Relaxed structures: I-42m Cu2ZnGeSe4(001) on Pa-3 PtP2(100)

1 cell of Cu2ZnGeSe4(001) on 1 of PtP2(100), with [010] along [010]; the film is strained by +2.7% and +2.7% in the plane and −3.5% along its normal. The learned potential PET-MAD placed the film on the substrate, for up to three pairs of terminations. DFT then relaxed up to 6 Å on each side of the interface, with the rest of the substrate held and the rest of the film rigid, and the same atoms of each slab alone.

The interface (8 Cu, 4 Ge, 32 P, 16 Pt, 16 Se and 4 Zn atoms), relaxed in r2SCAN+rVV10:
80
Lattice="5.7128 0 0 0 5.7128 0 0 0 56" pbc="T T F"
P 5.02 0.727 6.666
P 3.548 3.588 6.671
Pt 2.9 0.003 7.349
Pt 5.668 2.86 7.347
P 2.221 2.241 7.769
P 0.633 5.098 7.771
P 5.078 2.217 9.492
P 3.492 5.073 9.495
Pt 2.852 2.851 10.104
Pt 0.004 5.709 10.105
P 2.219 0.636 10.713
P 0.638 3.492 10.711
P 5.085 0.628 12.317
P 3.484 3.484 12.317
Pt 2.856 0 12.945
Pt 0 2.856 12.945
P 2.228 2.228 13.573
P 0.628 5.085 13.573
P 5.085 2.228 15.173
P 3.484 5.085 15.173
Pt 0 0 15.801
Pt 2.856 2.856 15.801
P 2.228 0.628 16.429
P 0.628 3.484 16.429
P 5.085 0.628 18.03
P 3.484 3.484 18.03
Pt 2.856 0 18.658
Pt 0 2.856 18.658
P 2.228 2.228 19.285
P 0.628 5.085 19.285
P 5.085 2.228 20.886
P 3.484 5.085 20.886
Pt 0 0 21.514
Pt 2.856 2.856 21.514
P 2.228 0.628 22.142
P 0.628 3.484 22.142
P 3.492 3.49 23.741
P 5.077 0.634 23.752
Pt 5.706 2.855 24.377
Pt 2.861 5.711 24.378
P 2.23 2.22 24.978
P 0.629 5.076 24.998
P 5.091 2.251 26.638
P 3.499 5.112 26.648
Pt 0.04 0.013 27.132
Pt 2.826 2.871 27.085
P 2.204 0.725 27.801
P 0.66 3.569 27.812
Cu 1.657 2.325 29.464
Se 0.046 0.789 30.254
Se 3.296 3.768 30.319
Zn 1.584 5.038 31.613
Ge 4.447 2.204 31.704
Se 3.032 0.807 33.078
Se 0.164 3.589 33.088
Cu 4.461 5.065 34.34
Cu 1.611 2.206 34.379
Se 0.21 0.744 35.645
Se 3.006 3.665 35.645
Ge 1.606 5.06 37.047
Zn 4.462 2.201 37.051
Se 0.214 3.658 38.449
Se 3.001 0.742 38.451
Cu 1.611 2.202 39.738
Cu 4.467 5.059 39.736
Se 0.15 0.809 41.022
Se 3.067 3.6 41.021
Ge 4.463 2.203 42.423
Zn 1.606 5.058 42.427
Se 3.07 0.802 43.825
Se 0.145 3.599 43.827
Cu 1.61 2.202 45.112
Cu 4.467 5.058 45.114
Se 0.206 0.74 46.397
Se 3.014 3.668 46.397
Ge 1.609 5.06 47.804
Zn 4.465 2.203 47.862
Se 2.838 0.852 49.24
Se 0.386 3.545 49.24
Cu 4.463 5.049 49.384

The strained slab of I-42m Cu2ZnGeSe4(001) alone (8 Cu, 4 Ge, 16 Se and 4 Zn atoms), relaxed in r2SCAN+rVV10:
32
Lattice="5.7128 0 0 0 5.7128 0 0 0 33.6" pbc="T T F"
Cu 1.6 2.194 7.13
Se 5.686 0.677 7.291
Se 3.232 3.705 7.292
Ge 4.457 2.189 8.735
Zn 1.601 5.046 8.686
Se 3.052 0.8 10.146
Se 0.148 3.58 10.145
Cu 1.601 2.191 11.434
Cu 4.457 5.047 11.417
Se 0.202 0.731 12.712
Se 2.998 3.653 12.712
Zn 4.453 2.188 14.117
Ge 1.598 5.047 14.114
Se 2.993 0.729 15.518
Se 0.205 3.646 15.516
Cu 1.602 2.189 16.805
Cu 4.458 5.046 16.803
Se 0.141 0.796 18.088
Se 3.058 3.587 18.088
Ge 4.454 2.191 19.491
Zn 1.597 5.045 19.494
Se 3.061 0.789 20.892
Se 0.136 3.586 20.894
Cu 1.602 2.189 22.179
Cu 4.459 5.046 22.181
Se 0.197 0.727 23.464
Se 3.005 3.655 23.464
Zn 4.456 2.19 24.929
Ge 1.6 5.047 24.871
Se 2.829 0.84 26.307
Se 0.377 3.532 26.307
Cu 4.455 5.036 26.451
